Relaxed structures from a DFT study of Sn on Si's site at the Si core of the basal 30° Shockley partial in SiC (P63mc)

They can include metastable forms and reference structures, such as a clean host or a free molecule. Learned potentials proposed many of the starting structures, and made any amorphous part.

The defect in the dipole's cell (C448Si447Sn), relaxed in r2SCAN:
896
Lattice="19.1785 -20.1684 -0.681 18.2296 20.1684 0.7312 0 0 12.3107" pbc="T T T"
Si 11.867 0.265 0.047
Si 17.14 0.311 0.033
Si 20.808 -2.203 0.136
C 15.391 -0.33 0.088
C 17.275 -17.957 0.19
Si 20.838 -17.333 0.194
C 20.889 -15.442 0.248
C 20.892 -5.358 0.244
Si 19.101 -4.731 0.231
C 19.044 -2.836 0.16
C 24.395 -2.841 0.19
Si 15.488 -2.219 0.194
Si 26.164 -2.186 0.199
C 15.555 -15.434 0.283
Si 19.115 -14.809 0.258
C 19.142 -12.914 0.289
C 24.502 -12.928 0.314
Si 15.587 -12.287 0.324
Si 20.926 -12.291 0.291
C 15.593 -10.402 0.324
C 20.932 -10.4 0.302
Si 17.37 -9.772 0.302
Si 22.713 -9.766 0.324
C 17.361 -7.879 0.285
C 22.704 -7.866 0.318
Si 15.582 -7.26 0.299
Si 20.916 -7.248 0.285
C 15.561 -5.375 0.272
Si 13.78 -4.755 0.312
Si 24.456 -4.72 0.282
C 13.739 -2.862 0.277
Si 10.249 -2.317 0.337
C 13.807 -12.901 0.363
C 10.258 -10.385 0.427
C 26.288 -10.406 0.385
Si 12.038 -9.77 0.375
C 12.033 -7.889 0.356
Si 10.253 -7.283 0.417
Si 26.283 -7.216 0.393
C 10.249 -5.412 0.422
C 26.275 -5.304 0.36
Si 28.071 -9.771 0.451
C 28.066 -7.859 0.478
Si 8.479 -4.783 0.496
C 8.486 -2.905 0.535
C 31.678 -5.357 0.598
Si 29.899 -4.713 0.551
C 29.952 -2.824 0.617
Si 4.999 -2.221 0.65
Si 8.667 0.248 0.592
C 3.221 -2.845 0.665
Si 31.767 -2.199 0.695
C 5.075 -0.327 0.748
C 31.927 -0.304 0.85
Si 3.328 0.312 0.776
Si 35.431 0.32 0.838
Si 30.203 0.331 0.916
C 3.427 2.202 0.872
Si 7.051 2.787 0.938
C 8.848 2.115 0.989
C 30.208 2.238 1.018
Si 33.745 2.846 0.959
C 7.09 4.684 0.996
Si 5.304 5.337 0.964
Si 7.112 7.859 1.04
Si 28.493 3.005 1.149
Si 10.698 5.296 1.122
Si 32.02 5.377 1.068
C 10.69 7.21 1.124
C 28.5 4.855 1.172
Si 26.71 5.432 1.242
C 26.709 7.307 1.232
Si 12.472 7.851 1.206
Si 28.49 7.911 1.173
C 12.465 9.752 1.216
Si 24.926 10.402 1.228
C 24.929 12.283 1.223
Si 12.475 12.918 1.249
C 25.001 2.247 1.312
C 12.497 4.683 1.259
C 23.18 4.754 1.323
Si 16.076 5.349 1.328
Si 21.402 5.373 1.344
C 16.052 7.245 1.284
C 21.383 7.265 1.31
Si 17.828 7.875 1.305
Si 23.151 7.902 1.286
C 17.818 9.764 1.293
C 23.149 9.78 1.267
Si 14.249 10.387 1.262
Si 19.597 10.399 1.293
C 14.255 12.287 1.282
C 19.604 12.292 1.3
Si 17.829 12.914 1.308
Si 23.159 12.91 1.27
C 17.855 14.804 1.339
C 23.174 14.792 1.301
Si 16.083 15.436 1.339
Si 21.411 15.431 1.337
C 14.339 2.189 1.423
C 19.702 2.215 1.43
Si 12.523 2.786 1.355
Si 17.915 2.837 1.429
Si 23.222 2.863 1.372
C 17.864 4.726 1.359
C 16.137 17.332 1.4
Si 17.926 17.963 1.417
C 23.307 -0.305 1.542
Si 19.797 0.319 1.539
Si 25.032 0.338 1.456
C 18.011 19.858 1.495
C 18.052 -0.323 1.577
Si 14.449 0.298 1.601
C 19.935 -17.959 1.719
Si 18.171 -17.328 1.737
C 16.389 -2.846 1.733
C 21.715 -2.829 1.7
Si 18.145 -2.211 1.688
Si 23.484 -2.193 1.694
C 12.661 -0.351 1.695
C 18.218 -15.439 1.792
Si 16.449 -14.804 1.822
Si 21.794 -14.816 1.796
C 21.819 -12.917 1.827
Si 18.253 -12.29 1.833
C 18.26 -10.402 1.839
Si 20.039 -9.769 1.838
C 14.695 -7.879 1.847
C 20.029 -7.874 1.826
Si 18.247 -7.254 1.817
C 18.223 -5.366 1.782
C 23.573 -5.348 1.827
Si 16.439 -4.739 1.794
Si 21.774 -4.724 1.779
C 27.195 -2.727 1.819
Si 12.826 -2.233 1.808
C 16.473 -12.912 1.853
Si 12.928 -12.269 1.914
Si 23.607 -12.295 1.85
C 12.93 -10.393 1.906
C 23.609 -10.399 1.869
Si 14.704 -9.769 1.866
Si 25.393 -9.763 1.914
C 25.386 -7.852 1.922
Si 12.913 -7.264 1.883
Si 23.593 -7.239 1.865
C 12.893 -5.378 1.867
Si 11.113 -4.757 1.944
Si 27.187 -4.661 1.907
Si 9.364 -9.771 1.975
C 9.362 -7.896 1.962
Si 7.589 -7.274 2.022
Si 28.964 -7.229 2.036
C 7.598 -5.399 2.045
C 11.066 -2.831 1.951
C 28.972 -5.325 2.055
Si 5.838 -4.749 2.105
Si 7.665 -2.258 2.117
Si 29.05 -2.166 2.143
Si 32.585 -4.727 2.162
C 5.877 -2.856 2.163
C 32.641 -2.831 2.232
Si 2.35 -2.209 2.216
C 7.827 -0.367 2.195
Si 34.439 -2.203 2.269
C 2.424 -0.314 2.293
Si 0.673 0.319 2.316
Si 6.027 0.287 2.276
C 34.54 -0.308 2.37
Si 32.787 0.328 2.409
Si 27.628 0.547 2.419
C 6.127 2.175 2.444
Si 4.346 2.82 2.429
C 29.284 -0.294 2.451
C 32.853 2.22 2.495
C 4.396 4.713 2.487
Si 9.78 2.727 2.619
Si 31.098 2.861 2.563
C 9.791 4.645 2.625
C 31.129 4.752 2.613
Si 8.001 5.308 2.559
C 8.008 7.22 2.585
C 27.623 2.378 2.708
Si 29.377 5.433 2.699
C 29.381 7.307 2.706
Si 9.793 7.848 2.653
C 9.787 9.753 2.68
Si 11.569 10.39 2.746
Si 25.85 2.919 2.825
C 25.828 4.793 2.797
Si 13.395 5.328 2.8
Si 24.054 5.399 2.845
C 13.375 7.23 2.761
C 24.043 7.284 2.821
Si 15.154 7.865 2.811
Si 20.493 7.885 2.847
Si 25.818 7.908 2.778
C 15.144 9.757 2.807
C 20.486 9.771 2.83
C 25.815 9.781 2.759
Si 16.926 10.393 2.829
Si 22.262 10.404 2.81
C 11.569 12.297 2.773
C 16.933 12.29 2.843
C 22.268 12.292 2.812
Si 15.154 12.913 2.831
Si 20.496 12.915 2.839
C 11.606 2.136 2.897
C 22.353 2.229 2.933
C 15.19 4.713 2.868
C 20.525 4.736 2.895
Si 18.744 5.361 2.891
C 18.72 7.255 2.851
C 15.181 14.805 2.863
C 20.518 14.801 2.87
Si 18.751 15.435 2.888
C 18.798 17.329 2.946
C 26.037 -0.254 3.009
C 17.035 2.206 2.977
Si 15.237 2.824 2.951
Si 20.574 2.848 2.954
C 15.399 -0.334 3.133
C 20.684 -0.313 3.1
Si 17.145 0.31 3.091
Si 22.427 0.332 3.057
C 19.043 -2.836 3.242
Si 20.805 -2.201 3.218
C 17.276 -17.956 3.268
Si 20.84 -17.333 3.269
C 20.89 -15.442 3.325
Si 19.116 -14.809 3.335
C 15.561 -5.375 3.347
C 20.891 -5.357 3.325
Si 19.1 -4.73 3.31
C 13.74 -2.866 3.333
C 24.439 -2.793 3.265
Si 15.488 -2.222 3.26
Si 26.227 -2.126 3.287
Si 11.79 0.255 3.295
C 15.557 -15.432 3.361
C 13.809 -12.901 3.44
C 19.142 -12.914 3.367
C 24.5 -12.925 3.391
Si 15.588 -12.286 3.4
Si 20.926 -12.291 3.368
C 15.593 -10.402 3.399
C 20.932 -10.4 3.38
Si 17.37 -9.772 3.379
Si 22.713 -9.767 3.403
C 12.033 -7.89 3.433
C 17.361 -7.879 3.361
C 22.703 -7.868 3.399
Si 15.582 -7.26 3.376
Si 20.916 -7.247 3.364
C 26.279 -5.304 3.438
Si 13.781 -4.757 3.385
Si 24.474 -4.696 3.358
C 10.256 -10.384 3.505
C 26.287 -10.406 3.463
Si 12.037 -9.771 3.451
Si 28.07 -9.771 3.529
Si 10.252 -7.284 3.485
Si 26.283 -7.215 3.471
C 10.247 -5.414 3.492
C 28.065 -7.859 3.556
Si 8.476 -4.789 3.584
Si 29.893 -4.703 3.627
C 8.474 -2.916 3.646
Si 10.228 -2.316 3.598
C 31.673 -5.353 3.676
C 3.222 -2.844 3.737
C 29.936 -2.806 3.694
Si 5.001 -2.221 3.719
Si 31.752 -2.189 3.774
C 5.085 -0.327 3.791
Si 3.333 0.312 3.833
Si 8.594 0.263 3.841
C 31.871 -0.294 3.932
Si 35.435 0.321 3.917
C 3.43 2.202 3.947
Si 30.112 0.351 4.004
Si 7.037 2.802 4.023
Si 33.746 2.848 4.037
Si 5.3 5.342 4.042
C 8.812 2.138 4.085
C 30.209 2.241 4.107
C 7.082 4.694 4.075
Si 32.023 5.377 4.145
Si 7.111 7.859 4.118
C 10.217 -0.506 4.16
Si 28.479 2.934 4.232
C 28.49 4.809 4.245
Si 10.699 5.296 4.197
C 10.69 7.21 4.2
C 12.502 4.688 4.33
Si 26.714 5.417 4.319
C 26.711 7.298 4.309
Si 12.473 7.851 4.284
Si 28.488 7.913 4.251
C 12.465 9.752 4.294
C 23.15 9.778 4.343
Si 14.249 10.388 4.34
Si 24.926 10.402 4.305
C 24.929 12.284 4.3
Si 12.472 12.92 4.326
Si 23.159 12.91 4.345
C 24.996 2.261 4.392
Si 12.536 2.796 4.426
Si 23.222 2.866 4.449
C 17.863 4.725 4.438
C 23.182 4.755 4.4
Si 16.075 5.348 4.407
Si 21.404 5.373 4.421
C 16.051 7.244 4.362
C 21.384 7.265 4.387
Si 17.827 7.875 4.383
Si 23.154 7.898 4.362
C 17.818 9.764 4.371
Si 19.597 10.398 4.371
C 14.254 12.289 4.36
C 19.604 12.292 4.378
Si 17.829 12.914 4.386
C 17.855 14.803 4.418
C 23.175 14.793 4.373
Si 16.084 15.436 4.417
Si 21.411 15.431 4.412
Si 25.101 0.368 4.512
C 14.355 2.191 4.495
C 19.7 2.215 4.509
Si 17.912 2.835 4.507
C 16.139 17.331 4.479
Si 17.927 17.963 4.495
C 23.353 -0.291 4.594
Si 19.787 0.32 4.619
C 18.013 19.858 4.575
C 18.033 -0.32 4.659
Si 14.533 0.297 4.663
C 19.939 -17.96 4.796
Si 18.173 -17.328 4.814
C 16.379 -2.843 4.813
C 21.728 -2.822 4.774
Si 18.138 -2.209 4.767
Si 23.5 -2.177 4.766
C 12.845 -0.366 4.751
C 18.22 -15.439 4.869
Si 16.451 -14.803 4.899
Si 21.791 -14.812 4.875
C 16.473 -12.91 4.931
C 21.818 -12.915 4.906
Si 18.254 -12.289 4.911
Si 23.607 -12.295 4.929
C 18.26 -10.401 4.917
C 23.61 -10.399 4.948
Si 14.708 -9.775 4.944
Si 20.038 -9.769 4.916
C 14.705 -7.892 4.924
C 20.028 -7.873 4.904
Si 18.245 -7.253 4.895
Si 23.596 -7.233 4.939
C 12.927 -5.417 4.945
C 18.219 -5.365 4.86
C 23.579 -5.338 4.897
Si 16.434 -4.737 4.872
Si 21.78 -4.718 4.854
C 27.195 -2.733 4.902
Si 12.871 -2.26 4.882
Si 12.927 -12.27 4.989
C 12.929 -10.393 4.983
Si 25.393 -9.762 4.992
C 9.364 -7.887 5.04
C 25.387 -7.85 4.999
Si 12.93 -7.284 4.961
Si 11.153 -4.836 5.018
Si 27.187 -4.66 4.985
C 11.166 -3.007 5.02
Si 9.365 -9.766 5.052
Si 7.588 -7.276 5.101
Si 28.964 -7.228 5.113
C 7.59 -5.404 5.125
C 28.972 -5.324 5.131
Si 5.829 -4.755 5.183
Si 32.585 -4.726 5.237
C 5.844 -2.869 5.243
Si 7.602 -2.25 5.199
Si 29.023 -2.149 5.223
C 32.641 -2.83 5.302
Si 2.358 -2.209 5.293
Si 34.439 -2.202 5.342
C 7.615 -0.357 5.295
C 2.445 -0.314 5.369
C 34.536 -0.306 5.439
Si 0.684 0.318 5.392
Si 5.93 0.303 5.368
C 29.163 -0.262 5.513
Si 32.783 0.331 5.469
C 6.102 2.188 5.524
Si 4.335 2.831 5.509
C 32.854 2.222 5.57
Si 31.102 2.866 5.637
C 4.389 4.72 5.565
Si 8.003 5.309 5.636
Si 9.799 2.74 5.687
C 9.797 4.652 5.702
C 31.131 4.755 5.689
C 8.008 7.221 5.663
Si 9.793 7.847 5.731
C 27.592 2.374 5.78
Si 29.375 5.426 5.762
C 13.374 7.228 5.839
C 29.38 7.302 5.777
C 9.787 9.753 5.758
C 25.816 9.781 5.836
Si 11.569 10.39 5.824
C 10.243 -0.515 5.899
Si 25.837 2.929 5.902
C 15.188 4.712 5.949
C 25.823 4.799 5.878
Si 13.392 5.325 5.881
Si 24.051 5.401 5.923
C 18.721 7.255 5.928
C 24.042 7.285 5.899
Si 15.153 7.864 5.889
Si 20.494 7.884 5.924
Si 25.818 7.906 5.854
C 15.144 9.757 5.885
C 20.486 9.771 5.908
Si 16.925 10.393 5.907
Si 22.263 10.403 5.887
C 11.569 12.298 5.85
C 16.933 12.289 5.92
C 22.269 12.292 5.889
Si 15.154 12.913 5.908
Si 20.497 12.915 5.917
C 15.181 14.805 5.94
C 20.52 14.802 5.947
C 11.637 2.154 5.956
C 22.357 2.23 6.01
Si 15.233 2.823 6.031
Si 20.575 2.847 6.031
C 20.527 4.736 5.972
Si 18.745 5.361 5.968
Si 18.753 15.435 5.965
C 18.803 17.33 6.023
C 25.945 -0.284 6.056
Si 22.45 0.335 6.118
Si 27.59 0.554 6.147
C 17.031 2.206 6.058
C 15.389 -0.33 6.243
C 20.7 -0.311 6.169
Si 11.867 0.265 6.202
Si 17.138 0.311 6.188
C 17.277 -17.956 6.343
Si 20.838 -17.332 6.349
C 19.047 -2.834 6.316
C 24.429 -2.801 6.345
Si 15.487 -2.219 6.35
Si 20.812 -2.2 6.292
C 15.558 -15.431 6.437
C 20.889 -15.442 6.403
Si 19.116 -14.808 6.414
C 19.142 -12.913 6.445
Si 20.927 -12.29 6.446
C 17.361 -7.879 6.44
Si 20.917 -7.245 6.44
C 15.56 -5.375 6.428
C 20.894 -5.355 6.4
Si 19.102 -4.729 6.386
Si 24.471 -4.698 6.437
C 13.739 -2.862 6.432
Si 26.207 -2.138 6.358
C 13.809 -12.899 6.517
C 24.502 -12.928 6.469
Si 15.588 -12.286 6.478
C 15.594 -10.402 6.48
C 20.932 -10.399 6.458
C 26.288 -10.405 6.54
Si 12.037 -9.77 6.53
Si 17.37 -9.771 6.457
Si 22.714 -9.764 6.479
C 12.033 -7.889 6.511
C 22.705 -7.863 6.474
Si 15.582 -7.26 6.454
Si 26.284 -7.213 6.549
C 26.279 -5.301 6.517
Si 13.78 -4.755 6.467
Si 10.249 -2.317 6.492
C 10.257 -10.385 6.581
Si 28.07 -9.771 6.606
C 28.066 -7.859 6.633
Si 10.253 -7.283 6.572
C 10.249 -5.412 6.577
Si 8.479 -4.783 6.651
Si 29.896 -4.702 6.698
C 8.486 -2.905 6.691
Si 8.667 0.248 6.747
C 31.674 -5.353 6.752
C 3.222 -2.845 6.821
C 29.942 -2.803 6.757
Si 4.999 -2.221 6.805
Si 31.758 -2.193 6.843
C 5.076 -0.327 6.904
Si 3.329 0.312 6.932
C 31.888 -0.297 6.988
Si 35.434 0.322 6.987
C 3.428 2.203 7.028
Si 30.149 0.345 7.06
C 8.848 2.114 7.145
Si 7.051 2.787 7.093
Si 33.747 2.849 7.111
Si 5.304 5.337 7.119
C 30.207 2.245 7.177
C 7.091 4.684 7.151
Si 32.024 5.38 7.221
Si 7.112 7.859 7.196
Si 28.484 2.976 7.296
C 28.494 4.833 7.316
Si 10.698 5.296 7.278
C 10.69 7.21 7.279
Si 28.489 7.912 7.325
C 12.497 4.683 7.414
Si 26.712 5.423 7.396
C 16.052 7.245 7.439
C 26.71 7.301 7.387
Si 12.472 7.852 7.361
Si 23.154 7.898 7.44
C 12.465 9.752 7.372
C 17.818 9.765 7.448
C 23.149 9.777 7.421
Si 14.249 10.388 7.417
Si 19.597 10.399 7.448
Si 24.926 10.401 7.382
C 14.254 12.289 7.438
C 24.929 12.282 7.378
Si 12.473 12.92 7.404
Si 23.159 12.91 7.425
C 24.997 2.253 7.474
Si 12.523 2.786 7.51
Si 23.221 2.866 7.529
C 17.863 4.726 7.514
C 23.182 4.754 7.479
Si 16.076 5.349 7.483
Si 21.403 5.373 7.499
C 21.384 7.265 7.465
Si 17.827 7.876 7.46
C 19.604 12.292 7.455
Si 17.829 12.914 7.463
C 17.855 14.803 7.494
C 23.175 14.792 7.456
Si 16.084 15.436 7.493
Si 21.411 15.431 7.492
Si 25.069 0.353 7.6
C 14.339 2.19 7.579
C 19.701 2.216 7.584
Si 17.914 2.837 7.583
C 16.138 17.332 7.553
Si 17.927 17.963 7.571
C 18.013 19.859 7.647
C 18.049 -0.322 7.729
C 23.336 -0.297 7.685
Si 19.794 0.32 7.689
Si 18.144 -2.21 7.842
Si 23.497 -2.182 7.849
Si 14.448 0.299 7.757
C 19.935 -17.959 7.874
Si 18.171 -17.328 7.892
C 18.218 -15.439 7.947
C 18.222 -5.365 7.936
Si 16.439 -4.739 7.948
Si 21.779 -4.719 7.933
C 16.389 -2.846 7.888
C 21.726 -2.823 7.854
C 12.66 -0.351 7.85
Si 16.45 -14.804 7.977
Si 21.794 -14.816 7.952
C 16.473 -12.911 8.009
C 21.82 -12.917 7.983
Si 18.253 -12.289 7.989
Si 23.607 -12.295 8.005
C 18.26 -10.402 7.995
C 23.61 -10.398 8.024
Si 14.704 -9.768 8.021
Si 20.039 -9.769 7.993
C 14.695 -7.878 8.002
C 20.029 -7.873 7.98
Si 12.913 -7.264 8.038
Si 18.246 -7.253 7.972
Si 23.596 -7.232 8.018
C 12.893 -5.378 8.023
C 23.579 -5.336 7.978
C 27.208 -2.721 7.977
Si 12.826 -2.233 7.963
Si 12.929 -12.267 8.066
C 12.93 -10.391 8.061
Si 9.364 -9.77 8.129
Si 25.393 -9.762 8.07
C 9.362 -7.895 8.117
C 25.387 -7.849 8.077
Si 11.113 -4.757 8.099
Si 27.191 -4.656 8.062
C 11.066 -2.831 8.106
Si 7.589 -7.274 8.177
Si 28.965 -7.228 8.189
C 7.598 -5.399 8.2
C 28.975 -5.324 8.205
Si 5.838 -4.749 8.26
Si 32.586 -4.726 8.313
C 5.877 -2.856 8.319
Si 7.665 -2.259 8.272
Si 29.058 -2.163 8.299
C 32.642 -2.829 8.378
Si 2.35 -2.209 8.371
Si 34.44 -2.202 8.418
C 7.827 -0.367 8.35
C 2.424 -0.314 8.448
Si 6.027 0.287 8.432
C 34.541 -0.306 8.511
Si 0.673 0.319 8.469
Si 32.79 0.332 8.542
Si 27.64 0.553 8.514
C 29.285 -0.294 8.606
C 6.127 2.174 8.6
C 32.855 2.223 8.644
Si 4.346 2.82 8.584
C 4.396 4.712 8.642
Si 31.102 2.868 8.714
Si 8.001 5.309 8.714
C 8.008 7.22 8.74
Si 9.781 2.727 8.775
C 9.791 4.645 8.781
C 31.131 4.758 8.764
Si 29.38 5.439 8.838
Si 9.793 7.848 8.808
C 9.787 9.753 8.835
C 27.624 2.377 8.861
C 13.375 7.23 8.916
C 29.383 7.312 8.852
Si 25.818 7.908 8.932
C 25.815 9.781 8.913
Si 11.57 10.39 8.901
C 11.57 12.297 8.928
Si 25.851 2.918 8.984
C 15.19 4.713 9.023
C 20.524 4.737 9.049
C 25.828 4.793 8.956
Si 13.395 5.329 8.955
Si 18.743 5.361 9.046
Si 24.054 5.399 9.002
C 18.72 7.255 9.006
C 24.043 7.284 8.977
Si 15.154 7.865 8.966
Si 20.492 7.885 9.001
C 15.144 9.757 8.962
C 20.486 9.771 8.985
Si 16.926 10.393 8.984
Si 22.262 10.404 8.964
C 16.933 12.29 8.998
C 22.268 12.292 8.966
Si 15.154 12.913 8.986
Si 20.496 12.915 8.994
C 15.182 14.805 9.017
C 20.518 14.801 9.025
Si 18.751 15.435 9.043
C 11.606 2.136 9.052
C 17.035 2.206 9.132
C 22.349 2.231 9.086
Si 15.237 2.824 9.106
Si 20.571 2.849 9.109
C 18.798 17.329 9.1
C 20.679 -0.313 9.243
C 26.048 -0.246 9.158
Si 17.144 0.31 9.245
Si 22.42 0.334 9.195
C 15.399 -0.334 9.288
C 17.276 -17.956 9.421
Si 20.839 -17.333 9.425
C 19.042 -2.836 9.395
C 24.445 -2.788 9.424
Si 15.488 -2.222 9.414
Si 20.805 -2.2 9.369
Si 26.236 -2.118 9.444
C 15.556 -15.432 9.515
C 20.89 -15.443 9.48
Si 19.116 -14.809 9.491
C 19.142 -12.914 9.523
C 24.5 -12.925 9.546
Si 20.926 -12.291 9.523
C 20.931 -10.4 9.535
Si 17.37 -9.772 9.534
C 17.361 -7.879 9.516
C 22.703 -7.868 9.55
Si 15.583 -7.26 9.531
Si 20.916 -7.247 9.517
C 15.561 -5.375 9.502
C 20.891 -5.357 9.477
Si 13.781 -4.757 9.54
Si 19.1 -4.73 9.464
Si 24.476 -4.693 9.515
C 13.74 -2.866 9.488
Si 11.79 0.255 9.451
C 13.808 -12.899 9.595
Si 15.587 -12.286 9.555
C 15.594 -10.402 9.554
C 26.288 -10.405 9.618
Si 12.038 -9.77 9.606
Si 22.713 -9.767 9.556
C 12.034 -7.889 9.589
Si 10.253 -7.284 9.641
Si 26.285 -7.213 9.626
C 10.247 -5.414 9.647
C 26.282 -5.3 9.593
C 10.258 -10.383 9.66
Si 28.071 -9.77 9.684
C 28.067 -7.858 9.71
Si 8.476 -4.789 9.74
C 31.678 -5.358 9.829
Si 29.9 -4.714 9.775
C 8.474 -2.916 9.801
C 29.954 -2.826 9.834
Si 10.228 -2.316 9.753
C 3.222 -2.844 9.892
Si 5.001 -2.221 9.875
Si 31.764 -2.191 9.922
C 5.085 -0.327 9.947
Si 3.332 0.312 9.989
Si 8.594 0.263 9.996
C 31.91 -0.295 10.064
Si 30.168 0.35 10.126
Si 35.434 0.321 10.067
C 3.43 2.202 10.102
C 8.812 2.138 10.241
Si 7.037 2.803 10.178
Si 33.746 2.847 10.189
C 7.082 4.694 10.23
Si 5.3 5.342 10.197
C 10.217 -0.506 10.316
C 30.215 2.246 10.255
Si 32.022 5.379 10.299
Si 7.111 7.859 10.273
Si 28.493 2.977 10.362
C 28.5 4.842 10.382
Si 10.7 5.296 10.352
C 10.691 7.21 10.356
Si 12.473 7.851 10.439
Si 28.49 7.914 10.403
C 12.465 9.751 10.449
C 24.991 2.257 10.55
C 12.502 4.688 10.485
Si 26.715 5.429 10.472
C 16.051 7.244 10.517
C 21.382 7.266 10.542
C 26.71 7.306 10.464
Si 17.827 7.875 10.538
Si 23.151 7.902 10.516
C 17.818 9.764 10.526
C 23.149 9.78 10.498
Si 14.25 10.387 10.495
Si 19.597 10.399 10.526
Si 24.926 10.403 10.459
C 14.256 12.287 10.515
C 19.604 12.292 10.533
C 24.929 12.284 10.455
Si 12.475 12.917 10.481
Si 17.829 12.914 10.542
Si 23.159 12.91 10.5
C 23.175 14.793 10.529
Si 25.051 0.355 10.648
Si 12.536 2.796 10.581
Si 23.217 2.867 10.604
C 17.862 4.725 10.593
C 23.178 4.756 10.556
Si 16.075 5.348 10.562
Si 21.401 5.374 10.575
C 17.855 14.804 10.573
Si 16.084 15.436 10.571
Si 21.411 15.431 10.567
C 16.137 17.332 10.631
Si 17.927 17.963 10.649
C 23.312 -0.295 10.728
C 14.355 2.191 10.651
C 19.699 2.215 10.664
Si 17.912 2.835 10.662
C 18.012 19.858 10.728
C 18.033 -0.321 10.812
Si 14.534 0.297 10.819
Si 19.787 0.319 10.77
C 21.72 -2.827 10.925
Si 18.137 -2.21 10.921
Si 23.488 -2.182 10.919
C 12.845 -0.366 10.907
C 19.937 -17.96 10.951
Si 18.172 -17.33 10.97
C 18.218 -15.44 11.025
Si 21.791 -14.812 11.03
Si 18.245 -7.253 11.05
C 18.219 -5.365 11.015
C 23.575 -5.347 11.047
Si 16.434 -4.737 11.027
Si 21.777 -4.722 11.008
C 16.378 -2.843 10.967
Si 12.872 -2.26 11.037
Si 16.449 -14.805 11.055
C 16.472 -12.911 11.086
C 21.818 -12.915 11.061
Si 12.927 -12.268 11.145
Si 18.253 -12.29 11.066
Si 23.606 -12.295 11.084
C 12.93 -10.392 11.139
C 18.259 -10.402 11.072
C 23.61 -10.399 11.102
Si 14.709 -9.774 11.099
Si 20.038 -9.77 11.071
Si 25.394 -9.763 11.147
C 14.706 -7.891 11.08
C 20.028 -7.874 11.058
Si 12.93 -7.284 11.116
Si 23.594 -7.238 11.091
C 12.927 -5.417 11.1
Si 27.191 -4.661 11.14
C 27.208 -2.728 11.062
Si 9.366 -9.767 11.208
C 9.365 -7.887 11.196
C 25.387 -7.851 11.153
Si 11.153 -4.836 11.173
C 11.166 -3.007 11.176
Si 7.588 -7.276 11.256
Si 28.966 -7.23 11.268
C 7.59 -5.404 11.281
C 28.977 -5.326 11.286
Si 5.829 -4.755 11.339
Si 32.586 -4.728 11.392
C 5.844 -2.869 11.398
Si 7.602 -2.251 11.354
Si 2.357 -2.209 11.448
Si 29.074 -2.189 11.37
C 32.643 -2.831 11.458
Si 34.441 -2.202 11.498
C 7.615 -0.357 11.451
C 2.442 -0.314 11.524
Si 0.681 0.317 11.547
Si 5.93 0.303 11.523
C 29.389 -0.353 11.635
C 34.544 -0.308 11.594
Si 32.795 0.329 11.622
C 6.102 2.188 11.68
C 32.856 2.22 11.725
Si 4.335 2.831 11.664
C 4.389 4.72 11.72
Si 9.8 2.74 11.842
Si 31.104 2.866 11.79
C 31.13 4.755 11.844
Si 8.003 5.309 11.791
C 8.008 7.221 11.818
C 27.599 2.557 11.914
C 9.797 4.652 11.858
Si 29.377 5.435 11.916
C 29.381 7.308 11.932
Si 9.793 7.847 11.886
C 9.787 9.753 11.913
Si 25.824 2.969 12.048
C 25.807 4.83 12.033
Si 13.392 5.325 12.036
C 13.374 7.228 11.995
Si 15.153 7.864 12.044
Si 25.816 7.91 12.009
C 15.144 9.757 12.04
C 25.816 9.784 11.991
Si 11.57 10.39 11.979
Si 22.262 10.405 12.043
C 11.571 12.297 12.006
C 22.269 12.293 12.044
C 10.244 -0.515 12.055
C 11.637 2.154 12.111
C 15.188 4.712 12.104
C 20.526 4.736 12.127
Si 18.744 5.361 12.123
Si 24.041 5.416 12.079
C 18.721 7.255 12.083
C 24.036 7.296 12.054
Si 20.493 7.885 12.08
C 20.486 9.771 12.063
Si 16.926 10.393 12.062
C 16.933 12.289 12.076
Si 15.155 12.912 12.064
Si 20.496 12.915 12.072
C 15.182 14.805 12.095
C 20.519 14.802 12.103
Si 18.752 15.436 12.121
C 25.739 -0.39 12.204
Sn 27.589 0.505 12.202
C 17.032 2.206 12.214
C 22.354 2.228 12.165
Si 15.233 2.823 12.187
Si 20.574 2.847 12.187
C 18.801 17.331 12.178
C 20.692 -0.314 12.324
Si 22.438 0.332 12.272
